Relaxed crystal structures

NaAgGa6 (P4/mmm), relaxed in r2SCAN:
{"group": "P4/mmm", "cell": {"a": 4.467, "c": 7.982}, "sites": [["Na", "1a", 0, 0, 0], ["Ag", "1b", 0, 0, 0.5], ["Ga", "2h", 0.5, 0.5, 0.1546], ["Ga", "4i", 0, 0.5, 0.323]]}

NaAu2Ga (Pnma), relaxed in r2SCAN:
{"group": "Pnma", "cell": {"a": 7.708, "b": 7.228, "c": 5.595}, "sites": [["Na", "4c", 0.0244, 0.25, 0.1241], ["Au", "8d", 0.1716, 0.056, 0.6001], ["Ga", "4c", 0.3716, 0.25, 0.8795]]}

NaAg4Ga2 (P42/mnm), relaxed in r2SCAN:
{"group": "P4_2/mnm", "cell": {"a": 7.923, "c": 4.278}, "sites": [["Na", "2a", 0, 0, 0], ["Ag", "8i", 0.1556, 0.5929, 0], ["Ga", "4f", 0.2806, 0.2806, 0]]}

NaAg4Ga2 (I4/mmm), relaxed in r2SCAN:
{"group": "I4/mmm", "cell": {"a": 6.853, "c": 5.418}, "sites": [["Na", "2a", 0, 0, 0], ["Ag", "8h", 0.2976, 0.2976, 0], ["Ga", "4d", 0, 0.5, 0.25]]}

NaAg3Al2 (P6/mmm), relaxed in r2SCAN:
{"group": "P6/mmm", "cell": {"a": 5.605, "c": 4.298}, "sites": [["Na", "1a", 0, 0, 0], ["Ag", "3g", 0.5, 0, 0.5], ["Al", "2c", "1/3", "2/3", 0]]}

NaAg3Ga2 (P6/mmm), relaxed in r2SCAN:
{"group": "P6/mmm", "cell": {"a": 5.634, "c": 4.279}, "sites": [["Na", "1a", 0, 0, 0], ["Ag", "3g", 0.5, 0, 0.5], ["Ga", "2c", "1/3", "2/3", 0]]}

NaPt3Ga2 (P6/mmm), relaxed in r2SCAN:
{"group": "P6/mmm", "cell": {"a": 5.599, "c": 3.9}, "sites": [["Na", "1a", 0, 0, 0], ["Pt", "3g", 0.5, 0, 0.5], ["Ga", "2c", "1/3", "2/3", 0]]}

NaMg4Ag5 (P4/mmm), relaxed in r2SCAN:
{"group": "P4/mmm", "cell": {"a": 3.276, "c": 17.536}, "sites": [["Na", "1a", 0, 0, 0], ["Mg", "2g", 0, 0, 0.2134], ["Mg", "2g", 0, 0, 0.4045], ["Ag", "1d", 0.5, 0.5, 0.5], ["Ag", "2h", 0.5, 0.5, 0.1222], ["Ag", "2h", 0.5, 0.5, 0.3091]]}
